Relaxed point defects in CsTbS2 (P63/mmc)

Each is one defect in a periodic cell, named by the atoms that it adds and removes. Nearby atoms may have rearranged, and its site needn't be the most stable one. Unless it was free, the lattice is the bulk crystal's, which may come from another functional.

One interstitial H atom (Cs14HS28Tb14, charge +1), loosely relaxed in r2SCAN+rVV10:
57
Lattice="8.1458 7.0545 0 -2.0365 10.5817 0 0 0 16.0153" pbc="T T T"
Tb 4.071 7.063 0.004
Tb 6.109 10.594 -0.001
S 0.008 4.709 1.456
S 4.072 4.71 1.464
S 2.039 8.235 1.467
S 6.114 8.242 1.465
S 0 11.77 1.461
S 4.074 11.763 1.466
S 6.117 15.288 1.466
Cs 6.114 5.886 3.945
Cs 0.029 9.409 3.948
Cs 0.009 2.362 3.96
Cs 2.034 5.882 3.974
Cs 4.077 9.406 3.973
Cs 2.045 12.945 3.951
Cs 6.129 12.908 3.952
S 4.126 4.722 6.521
S 2.056 8.225 6.539
S 6.142 8.243 6.534
S 0.016 11.773 6.517
S 4.05 11.791 6.513
S 6.135 15.217 6.476
S 0.023 4.659 6.568
Tb -1.983 10.443 7.809
Tb 2.172 3.566 7.907
Tb 6.023 10.636 7.926
Tb 0.046 7.018 8.005
Tb 4.103 7.087 8.003
Tb 2.032 10.573 8.001
Tb 4.098 14.107 8.021
S -0.021 9.417 9.433
S 2.056 5.832 9.464
S 6.193 5.951 9.451
S 4.085 9.418 9.465
S 2.04 12.949 9.464
S 6.121 12.925 9.459
S -0.071 2.405 9.569
H 7.482 8.239 9.759
Cs 4.101 4.714 12.019
Cs 2.022 8.238 12.01
Cs 4.08 11.768 12.023
Cs 6.114 15.298 12.018
Cs -0.002 4.758 12.085
Cs 0.026 11.752 12.054
Cs 6.018 8.234 12.156
S -0.004 2.358 14.527
S 2.047 5.894 14.53
S 6.109 5.882 14.546
S -0.003 9.414 14.533
S 4.056 9.421 14.549
S 2.038 12.943 14.532
S 6.105 12.945 14.538
Tb 0.002 0.006 16.013
Tb 2.04 3.538 16.001
Tb 0.004 7.063 16.006
Tb 2.031 10.592 16.011
Tb 4.074 14.114 16.01

One interstitial H atom (Cs14HS28Tb14, charge -1), relaxed in r2SCAN+rVV10:
57
Lattice="8.1458 7.0545 0 -2.0365 10.5817 0 0 0 16.0153" pbc="T T T"
Tb 8.144 7.053 0.384
S 0.018 4.691 1.444
S 4.075 4.721 1.442
S 2.019 8.221 1.443
S 4.074 11.76 1.449
S 5.915 8.34 1.469
S 0.198 11.863 1.466
S 6.107 15.063 1.467
H 8.144 7.059 2.505
Cs 0.009 2.334 3.931
Cs 6.12 5.899 3.931
Cs -0.017 9.417 3.928
Cs 2.036 5.878 3.979
Cs 4.008 9.427 3.999
Cs 6.123 12.868 3.999
Cs 2.089 12.979 4
S 6.102 8.24 6.54
S 0.014 11.763 6.54
S 6.109 15.274 6.538
S 0.007 4.702 6.557
S 4.074 4.709 6.556
S 2.034 8.227 6.557
S 4.075 11.758 6.562
Tb 0 0.001 7.986
Tb 2.039 3.528 8.015
Tb -0.004 7.055 8.014
Tb 4.073 7.06 8.014
Tb 2.03 10.583 8.018
Tb 6.112 10.579 8.018
Tb 4.075 14.116 8.017
S -0.002 2.342 9.479
S 2.033 5.881 9.495
S 6.116 5.887 9.479
S -0.014 9.413 9.479
S 4.071 9.403 9.495
S 2.029 12.937 9.494
S 6.11 12.939 9.494
Cs 0 4.657 12.026
Cs 4.108 4.73 12.025
Cs 1.993 8.25 12.025
Cs 4.071 11.759 11.995
Cs 6.14 8.213 12.06
Cs -0.035 11.74 12.061
Cs 6.108 15.32 12.061
S 2.031 5.878 14.487
S 4.064 9.416 14.473
S 2.044 12.935 14.472
S 6.1 12.923 14.474
S -0.002 2.306 14.616
S 6.141 5.904 14.608
S -0.042 9.425 14.609
Tb 2.047 3.523 15.98
Tb -0.008 7.047 15.982
Tb 4.067 7.064 15.978
Tb 2.039 10.584 15.981
Tb 6.101 10.584 15.984
Tb 4.074 14.104 15.983

One interstitial H atom (Cs14HS28Tb14, atomic moments summing to 0.5 μB), loosely relaxed in r2SCAN+rVV10:
57
Lattice="8.1458 7.0545 0 -2.0365 10.5817 0 0 0 16.0153" pbc="T T T"
S -0.006 11.767 1.45
S -0.006 4.712 1.454
S 4.071 4.712 1.458
S 2.034 8.237 1.461
S 6.109 8.243 1.454
S 4.074 11.768 1.453
S 6.111 15.296 1.456
Cs -0.004 2.352 3.99
Cs 2.027 5.884 3.979
Cs 6.116 5.894 3.989
Cs -0.011 9.418 3.993
Cs 4.073 9.408 3.982
Cs 2.025 12.936 3.978
Cs 6.11 12.951 3.987
S -0.003 4.696 6.506
S 4.076 4.712 6.496
S 2.032 8.232 6.506
S 6.118 8.239 6.536
S -0.018 11.764 6.53
S 4.064 11.769 6.502
S 6.104 15.299 6.537
Tb 2.067 3.551 7.955
Tb 0 7.044 7.984
Tb 4.065 7.066 7.983
Tb 2.021 10.583 7.981
Tb 6.073 10.608 7.962
Tb 4.063 14.113 7.989
Tb 6.108 17.612 8.039
S -0.001 2.482 9.5
S 2.033 5.876 9.455
S 6.051 5.863 9.452
S 0.049 9.377 9.455
S 4.068 9.419 9.451
S 2.024 12.939 9.454
S 6.095 12.944 9.463
H 0.006 0.879 10.054
Cs 4.059 4.7 11.996
Cs -0.009 4.762 12.025
Cs 2.042 8.232 11.994
Cs 6.086 8.238 11.999
Cs 0.027 11.761 12.006
Cs 4.072 11.77 11.993
Cs 6.097 15.339 11.965
S -0.002 2.362 14.519
S 2.036 5.893 14.533
S 6.099 5.892 14.526
S -0.005 9.417 14.528
S 4.066 9.417 14.531
S 2.033 12.942 14.54
S 6.101 12.952 14.529
Tb 2.03 3.54 16.001
Tb -0.004 7.066 16
Tb 4.071 7.064 16.004
Tb 8.139 7.063 15.995
Tb 2.033 10.586 16.003
Tb 6.108 10.592 15.995
Tb 4.071 14.125 16
